Relaxed crystal structures

Ta4C2N (R-3m), relaxed in PBEsol:
{"group": "R-3m", "cell": {"a": 3.121, "c": 29.949}, "sites": [["Ta", "6c", 0, 0, 0.1249], ["Ta", "6c", 0, 0, 0.2882], ["C", "6c", 0, 0, 0.4194], ["N", "3a", 0, 0, 0]]}
